Relaxed structures from a DFT study of an O vacancy near the interface of amorphous Al2O3 on bixbyite In2O3(001)

They can include metastable forms and reference structures, such as a clean host or a free molecule. Learned potentials proposed many of the starting structures, and made any amorphous part.

A reaction's end (Al44H2In48O137), relaxed in r2SCAN:
231
Lattice="10.1571 0 0 0 10.1571 0 0 0 26.5713" pbc="T T T"
O 6.486 4.023 0.127
O 1.95 4.521 0.243
O 3.869 9.463 0.346
In 2.66 7.761 0.937
In 7.867 2.692 1.12
In 0.078 4.962 1.064
In 7.594 7.75 1.135
In 0.204 9.829 1.059
In 2.697 2.796 1.221
In 5.334 5.431 1.242
In 5.277 0.568 1.251
O 9.307 1.24 2.087
O 1.189 6.437 2.131
O 6.303 9.094 2.128
O 4.192 4.033 2.224
O 3.996 6.791 2.321
O 1.711 9.167 2.405
O 3.649 1.341 2.54
O 8.736 4.137 2.476
O 6.782 6.335 2.515
O 9.066 8.656 2.461
O 6.495 1.737 2.623
O 1.362 3.636 2.667
In 7.82 0.12 3.321
In 2.648 5.246 3.309
In 0.475 7.762 3.646
In 9.971 2.676 3.677
In 5.51 7.758 3.662
In 4.907 2.679 3.76
In 2.655 0.154 3.985
In 7.785 5.226 4.054
O 1.343 1.706 4.828
O 6.437 3.679 4.822
O 9.1 6.811 4.797
O 3.997 8.723 4.75
O 6.784 9.189 4.849
O 8.738 1.27 4.862
O 3.65 4.141 4.902
O 1.724 6.358 4.875
O 6.313 6.439 5.231
O 1.244 9.111 5.204
O 4.091 1.334 5.273
O 9.203 4.032 5.255
In 0.15 0.497 6.221
In 2.681 2.706 6.224
In 7.773 2.696 6.227
In 5.216 4.9 6.238
In 0.153 5.587 6.22
In 2.668 7.778 6.213
In 7.75 7.779 6.207
In 5.224 9.966 6.205
O 6.334 1.362 7.176
O 1.264 4.05 7.204
O 4.096 6.441 7.194
O 9.18 9.12 7.173
O 8.728 6.362 7.549
O 3.638 9.207 7.54
O 1.715 1.281 7.579
O 9.113 1.729 7.638
O 6.797 4.127 7.555
O 1.335 6.819 7.645
O 6.407 8.751 7.62
O 4.021 3.664 7.67
In 7.751 0.166 8.401
In 2.681 5.245 8.434
In 0.498 2.703 8.763
In 5.571 2.705 8.775
In 4.862 7.795 8.751
In 9.948 7.787 8.76
In 2.677 0.167 9.105
In 7.769 5.25 9.091
O 6.418 6.83 9.835
O 6.793 1.284 9.938
O 4.014 1.736 9.927
O 9.117 3.668 9.864
O 1.329 8.759 9.887
O 8.723 9.216 9.935
O 1.714 4.128 9.983
O 3.634 6.385 9.963
O 6.368 4.068 10.303
O 9.195 6.437 10.328
O 4.089 9.155 10.315
O 1.25 1.365 10.355
In 5.195 0.536 11.326
In 2.679 2.683 11.346
In 7.789 2.716 11.276
In 0.143 4.883 11.303
In 5.252 5.612 11.281
In 2.682 7.824 11.301
In 7.731 7.795 11.281
In 0.122 9.996 11.308
O 4.137 4.04 12.167
O 6.287 9.138 12.229
O 1.237 6.434 12.338
O 9.182 1.374 12.376
O 6.425 1.822 12.627
O 8.759 4.122 12.637
O 6.807 6.368 12.608
O 9.1 8.767 12.647
O 4.032 6.88 12.682
O 1.686 9.194 12.665
O 3.624 1.312 12.845
O 1.367 3.653 12.759
In 7.678 0.137 13.428
In 2.736 5.277 13.386
In 4.928 2.753 13.845
In 0.411 7.74 13.811
In 9.996 2.73 13.922
In 5.519 7.752 13.927
In 7.891 5.319 14.155
In 2.563 0.072 14.287
O 3.887 4.311 14.817
O 8.928 6.993 14.885
O 6.977 8.974 14.882
O 4.164 9.046 14.998
O 1.064 1.418 15.092
O 6.732 3.583 15.075
O 8.683 1.129 15.204
O 5.805 1.256 15.181
O 2.119 6.291 15.239
O 9.367 4.177 15.333
O 6.136 6.173 15.265
O 1.116 8.91 15.452
Al 7.255 2.009 15.775
Al 7.994 8.081 15.944
Al 4.785 0.154 16.069
Al 10.142 0.176 16.105
Al 6.02 4.744 16.237
O 3.35 1.174 16.257
Al 3.086 4.955 16.285
O 1.647 3.88 16.422
Al 1.921 2.09 16.744
Al 0.086 4.757 16.734
Al 1.697 7.318 16.67
O 9.135 9.059 16.923
O 4.645 4.089 17.136
O 0.155 6.486 17.23
O 7.463 4.889 17.381
O 7.053 7.638 17.36
O 0.633 1.071 17.545
O 7.292 2.075 17.542
O 2.984 6.205 17.599
O 5.606 9.943 17.558
O 1.45 8.507 18.025
O 9.766 3.849 18.276
Al 7.984 3.483 18.399
Al 7.525 6.328 18.391
Al 9.857 8.128 18.354
O 2.448 2.75 18.481
Al 5.857 8.372 18.538
Al 4.154 3.215 18.57
Al 6.521 0.85 18.703
O 4.151 8.148 18.983
Al 0.719 0.778 19.324
Al 3.62 6.369 19.329
O 6.065 6.559 19.305
O 5.014 1.83 19.396
Al 1.035 3.444 19.421
O 8.83 6.966 19.446
Al 2.545 8.723 19.369
O 6.822 9.443 19.594
O 9.739 9.532 19.618
O 6.862 3.915 19.689
O 4.203 4.592 19.666
O 2.421 0.267 19.806
O 7.746 1.489 20.033
O 2.162 7.221 20.222
O 1.756 4.694 20.416
H 8.719 4.406 20.607
H 9.451 4.536 20.551
Al 5.902 5.327 20.61
Al 8.241 9.841 20.656
Al 3.921 0.991 20.776
Al 6.44 2.577 20.903
O 4.357 6.339 21.191
Al 8.559 6.805 21.266
Al 3.609 4.205 21.395
Al 9.226 2.289 21.504
O 3.086 2.439 21.53
Al 1.654 6.135 21.595
O 5.535 1.213 21.731
O 7.277 5.707 21.71
O 5.4 3.95 21.773
O 7.885 8.391 21.8
O 3.734 9.496 21.782
O 9.174 0.562 21.997
O 10.049 6.161 22.026
O 7.718 2.955 22.095
Al 3.994 7.731 22.213
O 0.137 3.357 22.504
Al 1.819 2.842 22.833
O 2.537 4.667 22.768
O 2.384 7.344 22.82
O 1.484 0.968 22.959
Al 6.903 4.224 23.092
Al 2.929 0.001 23.205
Al 6.934 8.305 23.349
Al 10.147 0.092 23.395
Al 9.952 4.955 23.398
Al 5.725 1.19 23.477
O 5.213 7.756 23.514
O 0.103 8.585 23.945
O 6.9 10.031 23.98
O 4.106 0.923 24.127
O 8.418 4.673 24.147
O 6.149 2.738 24.163
O 6.112 5.402 24.157
O 7.948 7.378 24.426
Al 1.747 7.696 24.509
O 1.649 3.142 24.606
O 0.842 5.878 24.558
O 2.504 9.335 24.649
O 9.479 1.06 24.781
Al 4.828 6.365 24.893
Al 2.339 4.869 25.118
Al 7.485 5.799 25.25
Al 7.919 0.356 25.38
O 4.125 4.589 25.352
O 3.125 6.803 25.415
Al 9.448 7.775 25.386
Al 0.461 2.248 25.576
Al 5.271 3.261 25.594
Al 3.225 0.462 25.75
O 6.023 6.739 26.284
O 0.873 8.076 26.317
O 8.603 9.147 26.303
O 4.217 1.999 26.436
O 1.588 1.163 26.522
O 6.931 1.178 26.516
O 8.787 6.34 26.532
O 9.58 3.224 26.554

A reaction's end (Al44H2In48O137), relaxed in r2SCAN:
231
Lattice="10.1571 0 0 0 10.1571 0 0 0 26.5713" pbc="T T T"
O 6.482 4.014 0.157
O 1.944 4.549 0.268
O 3.861 9.449 0.35
In 2.639 7.757 0.937
In 7.869 2.689 1.119
In 0.061 4.97 1.054
In 7.588 7.753 1.137
In 0.197 9.833 1.061
In 2.679 2.797 1.222
In 5.313 5.429 1.231
In 5.266 0.562 1.254
O 9.297 1.243 2.089
O 1.17 6.441 2.133
O 6.295 9.093 2.13
O 4.18 4.029 2.226
O 3.982 6.789 2.315
O 1.7 9.165 2.407
O 3.639 1.337 2.541
O 8.734 4.14 2.47
O 6.768 6.332 2.511
O 9.057 8.659 2.461
O 6.487 1.732 2.623
O 1.355 3.631 2.673
In 7.81 0.119 3.321
In 2.637 5.243 3.303
In 0.465 7.763 3.647
In 9.965 2.674 3.677
In 5.502 7.751 3.657
In 4.9 2.677 3.755
In 2.65 0.151 3.984
In 7.776 5.223 4.046
O 3.991 8.719 4.747
O 1.337 1.701 4.827
O 6.432 3.675 4.818
O 9.093 6.807 4.794
O 6.778 9.184 4.848
O 8.732 1.266 4.862
O 3.643 4.139 4.901
O 1.719 6.354 4.873
O 6.307 6.435 5.228
O 1.24 9.107 5.206
O 4.087 1.33 5.272
O 9.195 4.03 5.251
In 0.145 0.493 6.218
In 2.677 2.702 6.218
In 7.768 2.692 6.222
In 5.211 4.895 6.231
In 0.149 5.582 6.214
In 2.665 7.773 6.209
In 7.745 7.774 6.203
In 5.22 9.962 6.2
O 6.332 1.357 7.172
O 1.26 4.045 7.198
O 4.094 6.437 7.191
O 9.178 9.114 7.17
O 6.794 4.124 7.55
O 8.726 6.358 7.545
O 3.637 9.2 7.537
O 1.714 1.275 7.577
O 9.11 1.724 7.635
O 1.332 6.813 7.642
O 6.406 8.746 7.618
O 4.019 3.659 7.666
In 7.751 0.159 8.396
In 2.68 5.24 8.426
In 4.863 7.788 8.746
In 0.499 2.695 8.755
In 5.57 2.701 8.766
In 9.947 7.783 8.755
In 2.677 0.161 9.099
In 7.768 5.245 9.084
O 6.42 6.827 9.836
O 6.793 1.278 9.929
O 4.018 1.727 9.918
O 9.119 3.665 9.852
O 1.33 8.752 9.883
O 8.723 9.21 9.935
O 1.718 4.121 9.973
O 3.637 6.377 9.958
O 6.37 4.062 10.295
O 9.196 6.433 10.325
O 4.092 9.149 10.31
O 1.253 1.358 10.354
In 5.201 0.529 11.316
In 2.687 2.678 11.334
In 7.793 2.708 11.26
In 0.148 4.879 11.288
In 5.257 5.607 11.274
In 2.688 7.815 11.292
In 7.736 7.789 11.283
In 0.124 9.985 11.306
O 4.144 4.033 12.158
O 6.29 9.13 12.227
O 1.246 6.425 12.325
O 9.18 1.363 12.363
O 6.431 1.817 12.614
O 8.763 4.115 12.617
O 6.809 6.359 12.612
O 1.378 3.651 12.744
O 4.038 6.876 12.678
O 9.109 8.757 12.656
O 1.692 9.181 12.66
O 3.641 1.311 12.834
In 7.672 0.131 13.426
In 2.743 5.269 13.376
In 4.948 2.756 13.835
In 0.431 7.721 13.81
In 10.002 2.725 13.889
In 5.524 7.732 13.931
In 7.9 5.304 14.146
In 2.583 0.069 14.261
O 3.934 4.34 14.803
O 8.952 6.968 14.885
O 6.985 8.95 14.877
O 1.076 1.408 15.037
O 4.174 9.046 14.996
O 6.751 3.572 15.071
O 8.691 1.113 15.192
O 5.83 1.252 15.165
O 2.125 6.302 15.224
O 9.395 4.178 15.298
O 6.173 6.166 15.292
O 1.151 8.897 15.454
Al 7.276 2.004 15.786
Al 7.998 8.047 15.93
Al 10.142 0.153 16.04
Al 4.795 0.165 16.053
O 3.363 1.192 16.239
Al 6.043 4.718 16.25
Al 3.121 4.974 16.269
O 1.682 3.894 16.37
Al 1.927 2.11 16.701
Al 0.113 4.755 16.696
Al 1.737 7.343 16.662
O 9.157 9.026 16.887
O 4.646 4.075 17.137
O 0.206 6.483 17.24
O 7.483 4.838 17.396
O 7.087 7.615 17.375
O 0.645 1.049 17.456
O 7.313 2.074 17.55
O 5.635 9.953 17.529
O 3.056 6.247 17.566
O 1.44 8.54 18.065
O 9.802 3.806 18.201
Al 9.832 8.049 18.323
Al 7.48 6.269 18.4
O 2.399 2.752 18.466
Al 8.025 3.448 18.477
Al 5.89 8.399 18.493
Al 4.112 3.198 18.562
Al 6.518 0.86 18.702
O 4.204 8.164 18.95
Al 0.855 0.488 19.103
O 5.969 6.478 19.235
Al 3.809 6.366 19.294
O 4.992 1.82 19.384
Al 0.967 3.457 19.424
O 8.799 6.902 19.435
Al 2.604 8.628 19.387
O 6.839 9.434 19.577
O 9.729 9.472 19.578
O 2.5 0.186 19.749
O 6.871 3.921 19.724
O 4.18 4.563 19.673
O 7.708 1.49 20.019
H 0.602 1.844 20.009
O 2.234 7.116 20.188
H 9.486 3.446 20.374
O 1.757 4.586 20.489
Al 5.91 5.302 20.64
Al 8.262 9.879 20.633
Al 3.928 0.957 20.77
Al 6.422 2.572 20.911
O 4.434 6.368 21.187
Al 8.565 6.789 21.26
Al 3.572 4.139 21.374
O 3.069 2.381 21.538
Al 9.159 2.437 21.619
Al 1.667 6.08 21.582
O 5.52 1.197 21.729
O 7.283 5.705 21.712
O 5.367 3.938 21.781
O 7.923 8.41 21.788
O 3.719 9.474 21.78
O 9.229 0.65 21.929
O 10.049 6.11 21.992
O 7.618 2.916 22.193
Al 4.004 7.715 22.222
O 0.142 3.336 22.668
O 2.581 4.633 22.799
O 2.38 7.313 22.798
Al 1.848 2.833 22.897
O 1.497 0.968 22.992
Al 6.846 4.228 23.129
Al 2.938 10.151 23.209
Al 6.94 8.33 23.328
Al 10.138 0.115 23.364
Al 9.927 4.971 23.418
Al 5.722 1.21 23.478
O 5.216 7.79 23.528
O 0.098 8.603 23.924
O 6.918 10.058 23.958
O 4.113 0.904 24.137
O 6.09 2.76 24.193
O 8.384 4.696 24.155
O 6.085 5.438 24.158
O 7.946 7.404 24.416
Al 1.738 7.687 24.488
O 0.845 5.868 24.554
O 2.514 9.312 24.643
O 1.738 3.112 24.674
O 9.473 1.07 24.762
Al 4.823 6.399 24.913
Al 2.357 4.872 25.143
Al 7.471 5.837 25.242
Al 7.918 0.37 25.375
O 4.145 4.617 25.449
O 3.112 6.801 25.402
Al 9.441 7.804 25.38
Al 0.471 2.239 25.57
Al 5.254 3.252 25.646
Al 3.216 0.445 25.752
O 6.028 6.759 26.291
O 0.864 8.078 26.304
O 8.599 9.165 26.304
O 1.573 1.138 26.531
O 6.918 1.184 26.509
O 4.196 1.985 26.452
O 9.587 3.22 26.544
O 8.78 6.357 26.522

A reaction's end (Al44H2In48O137), relaxed in r2SCAN under constraints:
231
Lattice="10.1571 0 0 0 10.1571 0 0 0 26.5713" pbc="T T T"
O 6.494 4.032 0.144
O 1.983 4.556 0.31
O 3.888 9.487 0.347
In 2.68 7.788 0.948
In 7.893 2.706 1.109
In 0.084 4.983 1.075
In 7.609 7.774 1.14
In 0.22 9.857 1.06
In 5.298 0.589 1.245
In 2.705 2.794 1.234
In 5.346 5.443 1.249
O 9.317 1.259 2.092
O 1.194 6.458 2.138
O 6.312 9.11 2.131
O 4.203 4.043 2.231
O 4.006 6.803 2.328
O 1.72 9.182 2.407
O 3.663 1.346 2.544
O 8.745 4.151 2.474
O 6.793 6.352 2.519
O 9.077 8.679 2.464
O 6.508 1.753 2.622
O 1.372 3.638 2.686
In 7.824 0.133 3.322
In 2.653 5.254 3.306
In 0.476 7.773 3.648
In 9.975 2.684 3.682
In 5.517 7.769 3.663
In 4.915 2.685 3.76
In 2.661 0.161 3.988
In 7.785 5.231 4.053
O 1.343 1.704 4.831
O 6.439 3.685 4.824
O 9.1 6.817 4.797
O 3.998 8.727 4.754
O 8.739 1.276 4.866
O 3.65 4.144 4.904
O 1.724 6.36 4.876
O 6.787 9.197 4.852
O 6.31 6.442 5.232
O 1.245 9.114 5.206
O 4.094 1.339 5.276
O 9.198 4.036 5.256
In 0.145 0.495 6.22
In 2.677 2.708 6.22
In 7.768 2.697 6.228
In 5.212 4.902 6.237
In 0.15 5.59 6.216
In 2.664 7.777 6.212
In 7.746 7.78 6.207
In 5.22 9.966 6.205
O 6.329 1.36 7.178
O 1.256 4.048 7.199
O 4.089 6.44 7.195
O 9.176 9.118 7.176
O 8.719 6.357 7.549
O 3.631 9.205 7.541
O 1.708 1.281 7.578
O 9.104 1.723 7.638
O 6.785 4.122 7.554
O 1.327 6.819 7.646
O 6.4 8.747 7.622
O 4.013 3.663 7.671
In 7.744 0.161 8.402
In 2.67 5.24 8.43
In 4.852 7.791 8.749
In 0.487 2.698 8.756
In 5.556 2.697 8.771
In 9.934 7.779 8.761
In 2.661 0.159 9.101
In 7.754 5.242 9.087
O 6.402 6.821 9.836
O 6.774 1.271 9.939
O 4 1.724 9.922
O 9.098 3.654 9.857
O 1.312 8.754 9.888
O 8.704 9.204 9.94
O 1.698 4.12 9.975
O 3.621 6.378 9.959
O 6.352 4.057 10.299
O 9.172 6.428 10.328
O 4.072 9.146 10.315
O 1.231 1.353 10.353
In 5.178 0.523 11.323
In 2.66 2.67 11.334
In 7.766 2.699 11.274
In 0.116 4.867 11.29
In 5.233 5.6 11.274
In 2.666 7.815 11.293
In 7.71 7.781 11.287
In 0.1 9.986 11.309
O 4.119 4.022 12.152
O 6.259 9.119 12.236
O 1.218 6.419 12.307
O 9.153 1.356 12.371
O 6.401 1.802 12.634
O 8.728 4.109 12.626
O 6.774 6.353 12.614
O 1.337 3.638 12.739
O 4.009 6.87 12.679
O 9.081 8.753 12.653
O 1.661 9.172 12.672
O 3.601 1.296 12.838
In 7.644 0.109 13.433
In 2.71 5.261 13.352
In 4.898 2.734 13.846
In 0.396 7.706 13.795
In 9.968 2.723 13.903
In 5.487 7.727 13.942
In 7.84 5.289 14.152
In 2.553 0.059 14.277
O 3.823 4.283 14.792
O 8.911 6.955 14.858
O 6.956 8.93 14.897
O 4.123 9.021 15.016
O 1.032 1.381 15.051
O 6.668 3.558 15.07
O 8.642 1.116 15.184
O 5.755 1.215 15.195
O 2.068 6.287 15.199
O 9.319 4.162 15.314
O 6.101 6.149 15.293
O 1.114 8.871 15.47
Al 7.206 1.986 15.768
Al 7.981 8.023 15.943
Al 10.089 0.163 16.036
Al 4.746 0.114 16.109
O 3.309 1.152 16.301
Al 5.984 4.713 16.269
Al 3.014 4.928 16.251
O 1.582 3.85 16.362
Al 1.641 7.339 16.614
Al 1.881 2.099 16.748
Al 0.041 4.754 16.706
O 9.135 9.031 16.881
O 4.553 4.085 17.122
O 0.103 6.519 17.196
O 7.414 4.795 17.397
O 7.156 7.534 17.414
O 0.598 1.041 17.488
O 7.248 2.029 17.522
O 2.76 6.129 17.59
O 5.572 9.83 17.578
O 1.434 8.583 18.104
O 9.729 3.883 18.246
Al 9.773 8.009 18.328
Al 7.593 6.192 18.45
O 2.337 2.768 18.506
Al 7.986 3.38 18.452
Al 4.076 3.165 18.556
Al 5.923 8.237 18.59
Al 6.476 0.798 18.69
Al 0.975 0.152 18.937
O 4.222 7.794 18.863
O 5.001 1.815 19.344
Al 2.794 8.591 19.32
Al 3.259 6.076 19.358
O 2.725 0.156 19.543
Al 0.915 3.552 19.49
O 6.284 6.601 19.483
O 8.934 6.824 19.468
O 9.682 9.427 19.537
O 6.8 9.419 19.619
O 6.944 3.95 19.742
O 4.26 4.526 19.657
O 7.707 1.487 19.951
O 1.851 4.928 20.189
O 2.181 7.316 20.313
H 0.803 1.383 20.417
Al 8.261 9.881 20.627
H 1.007 0.671 20.715
Al 3.993 0.985 20.733
Al 5.956 5.338 20.656
Al 6.525 2.585 20.911
O 4.33 6.22 21.263
Al 8.584 6.775 21.27
Al 3.732 4.208 21.428
O 3.113 2.436 21.495
Al 9.325 2.462 21.503
Al 1.679 6.145 21.641
O 5.579 1.219 21.71
O 5.469 3.927 21.8
O 7.324 5.69 21.799
O 7.95 8.398 21.788
O 3.745 9.485 21.756
O 9.215 0.647 21.93
O 10.073 6.113 22.03
O 7.772 2.965 22.12
Al 4.006 7.695 22.2
O 0.171 3.378 22.682
O 2.512 4.652 22.654
Al 1.873 2.865 22.862
O 2.414 7.335 22.867
O 1.521 0.988 22.972
Al 6.96 4.246 23.111
Al 2.967 0.005 23.194
Al 6.972 8.316 23.321
Al 10.145 0.134 23.354
Al 5.764 1.208 23.461
Al 9.968 4.982 23.454
O 5.244 7.765 23.49
O 0.124 8.627 23.939
O 6.939 10.046 23.96
O 4.144 0.933 24.108
O 6.18 2.747 24.172
O 8.44 4.697 24.207
O 6.132 5.409 24.183
O 7.969 7.407 24.432
Al 1.775 7.726 24.538
O 0.893 5.88 24.586
O 2.545 9.352 24.648
O 1.772 3.149 24.655
O 9.502 1.089 24.764
Al 4.854 6.391 24.899
Al 2.364 4.893 25.203
Al 7.501 5.836 25.266
Al 7.945 0.385 25.366
O 4.143 4.615 25.351
Al 9.462 7.824 25.386
O 3.156 6.83 25.457
Al 0.502 2.267 25.554
Al 5.291 3.281 25.59
Al 3.252 0.485 25.741
O 6.045 6.762 26.296
O 0.895 8.1 26.309
O 8.626 9.184 26.308
O 4.233 2.018 26.432
O 1.605 1.171 26.526
O 6.954 1.194 26.511
O 8.809 6.376 26.542
O 9.627 3.239 26.552

A reaction's end (Al44H2In48O137), relaxed in r2SCAN:
231
Lattice="10.1571 0 0 0 10.1571 0 0 0 26.5713" pbc="T T T"
O 6.48 4.013 0.158
O 1.943 4.547 0.27
O 3.859 9.448 0.351
In 2.637 7.756 0.938
In 7.867 2.688 1.12
In 0.059 4.969 1.056
In 7.586 7.752 1.139
In 0.196 9.832 1.063
In 2.677 2.795 1.224
In 5.311 5.428 1.233
In 5.264 0.561 1.255
O 9.296 1.242 2.091
O 1.169 6.44 2.135
O 6.293 9.092 2.131
O 4.178 4.028 2.227
O 3.98 6.788 2.316
O 1.699 9.164 2.409
O 3.638 1.336 2.543
O 8.732 4.139 2.472
O 6.767 6.332 2.512
O 9.056 8.659 2.462
O 6.485 1.731 2.623
O 1.353 3.631 2.675
In 7.809 0.119 3.322
In 2.635 5.242 3.305
In 0.464 7.762 3.648
In 9.963 2.673 3.678
In 5.5 7.75 3.659
In 4.898 2.676 3.756
In 2.648 0.15 3.985
In 7.775 5.222 4.048
O 3.99 8.718 4.749
O 1.335 1.7 4.828
O 6.43 3.674 4.819
O 9.091 6.806 4.795
O 6.777 9.183 4.849
O 8.73 1.265 4.864
O 3.641 4.138 4.902
O 1.717 6.353 4.874
O 6.305 6.434 5.229
O 1.238 9.106 5.207
O 4.086 1.329 5.273
O 9.193 4.029 5.253
In 0.144 0.492 6.219
In 2.675 2.701 6.219
In 7.766 2.691 6.224
In 5.21 4.894 6.233
In 0.147 5.581 6.215
In 2.663 7.772 6.211
In 7.743 7.773 6.204
In 5.218 9.961 6.201
O 6.33 1.356 7.173
O 1.259 4.044 7.199
O 4.092 6.436 7.192
O 9.176 9.113 7.172
O 8.724 6.357 7.547
O 3.635 9.199 7.538
O 1.712 1.274 7.578
O 9.109 1.723 7.636
O 6.792 4.123 7.551
O 1.331 6.812 7.644
O 6.404 8.745 7.62
O 4.017 3.658 7.667
In 7.749 0.158 8.397
In 2.678 5.239 8.427
In 4.861 7.787 8.747
In 0.498 2.694 8.756
In 5.568 2.7 8.767
In 9.945 7.782 8.756
In 2.675 0.16 9.1
In 7.766 5.244 9.085
O 6.418 6.826 9.837
O 6.791 1.277 9.931
O 4.016 1.726 9.919
O 9.118 3.664 9.853
O 1.328 8.752 9.884
O 8.721 9.209 9.937
O 1.716 4.12 9.975
O 3.635 6.375 9.959
O 6.368 4.061 10.296
O 9.194 6.432 10.326
O 4.09 9.147 10.312
O 1.251 1.357 10.356
In 5.2 0.527 11.317
In 2.685 2.677 11.334
In 7.792 2.706 11.261
In 0.147 4.878 11.289
In 5.255 5.606 11.275
In 2.686 7.814 11.293
In 7.734 7.788 11.284
In 0.122 9.984 11.306
O 4.142 4.031 12.159
O 6.288 9.129 12.228
O 1.244 6.423 12.326
O 9.178 1.362 12.364
O 6.429 1.816 12.615
O 8.762 4.114 12.618
O 6.807 6.358 12.613
O 1.376 3.65 12.745
O 4.036 6.875 12.679
O 9.107 8.756 12.657
O 1.69 9.18 12.661
O 3.639 1.31 12.835
In 7.67 0.13 13.427
In 2.741 5.268 13.377
In 4.946 2.755 13.836
In 0.429 7.72 13.81
In 10.001 2.723 13.89
In 5.522 7.731 13.932
In 7.898 5.303 14.146
In 2.581 0.068 14.262
O 3.932 4.339 14.804
O 8.95 6.967 14.886
O 6.983 8.95 14.878
O 1.074 1.406 15.037
O 4.172 9.045 14.997
O 6.75 3.571 15.072
O 8.69 1.111 15.193
O 5.828 1.25 15.167
O 2.123 6.301 15.225
O 9.393 4.177 15.299
O 6.171 6.165 15.293
O 1.149 8.896 15.455
Al 7.274 2.003 15.787
Al 7.996 8.046 15.931
Al 10.141 0.152 16.041
Al 4.793 0.164 16.054
O 3.362 1.19 16.24
Al 6.041 4.718 16.251
Al 3.119 4.973 16.269
O 1.68 3.893 16.371
Al 1.925 2.108 16.702
Al 0.112 4.753 16.697
Al 1.735 7.341 16.663
O 9.155 9.025 16.889
O 4.644 4.074 17.138
O 0.204 6.482 17.241
O 7.482 4.837 17.398
O 7.085 7.614 17.376
O 0.643 1.048 17.457
O 5.632 9.952 17.53
O 7.311 2.072 17.551
O 3.054 6.245 17.567
O 1.439 8.539 18.066
O 9.8 3.805 18.201
Al 9.831 8.048 18.324
Al 7.479 6.268 18.401
O 2.397 2.751 18.466
Al 8.023 3.447 18.478
Al 5.888 8.397 18.495
Al 4.111 3.197 18.562
Al 6.516 0.858 18.703
O 4.201 8.162 18.952
Al 0.853 0.488 19.104
O 5.97 6.478 19.238
Al 3.804 6.364 19.295
O 4.99 1.819 19.385
Al 0.965 3.457 19.424
O 8.798 6.901 19.436
Al 2.602 8.627 19.388
O 6.837 9.433 19.578
O 9.728 9.472 19.579
O 2.498 0.185 19.75
O 6.869 3.92 19.725
O 4.178 4.562 19.673
O 7.706 1.489 20.021
H 0.599 1.844 20.01
O 2.231 7.116 20.189
H 9.484 3.447 20.374
O 1.756 4.586 20.488
Al 5.908 5.3 20.641
Al 8.26 9.878 20.635
Al 3.926 0.956 20.771
Al 6.42 2.57 20.912
O 4.431 6.366 21.188
Al 8.563 6.787 21.261
Al 3.571 4.138 21.375
O 3.067 2.381 21.538
Al 9.157 2.436 21.62
Al 1.665 6.079 21.583
O 5.518 1.195 21.73
O 7.281 5.704 21.713
O 5.366 3.937 21.782
O 7.921 8.409 21.789
O 3.717 9.473 21.78
O 9.227 0.648 21.931
O 10.047 6.108 21.993
O 7.617 2.914 22.194
Al 4.002 7.714 22.223
O 0.14 3.335 22.669
O 2.578 4.632 22.798
O 2.378 7.312 22.799
Al 1.847 2.832 22.898
O 1.495 0.967 22.992
Al 6.844 4.227 23.13
Al 2.937 10.15 23.21
Al 6.939 8.329 23.33
Al 10.137 0.114 23.365
Al 9.926 4.97 23.419
Al 5.721 1.209 23.479
O 5.214 7.789 23.528
O 0.096 8.602 23.925
O 6.917 10.057 23.959
O 4.112 0.903 24.138
O 6.088 2.76 24.194
O 8.382 4.695 24.157
O 6.083 5.437 24.16
O 7.944 7.403 24.417
Al 1.736 7.686 24.489
O 0.844 5.867 24.555
O 2.512 9.311 24.644
O 1.736 3.111 24.675
O 9.472 1.069 24.764
Al 4.821 6.398 24.914
Al 2.356 4.871 25.145
Al 7.469 5.836 25.244
Al 7.916 0.37 25.376
O 4.143 4.616 25.449
O 3.111 6.801 25.404
Al 9.439 7.803 25.381
Al 0.47 2.238 25.571
Al 5.252 3.251 25.647
Al 3.214 0.445 25.753
O 6.026 6.758 26.292
O 0.862 8.077 26.305
O 8.597 9.164 26.305
O 1.571 1.137 26.532
O 6.916 1.183 26.51
O 4.194 1.984 26.453
O 9.585 3.219 26.546
O 8.778 6.356 26.523
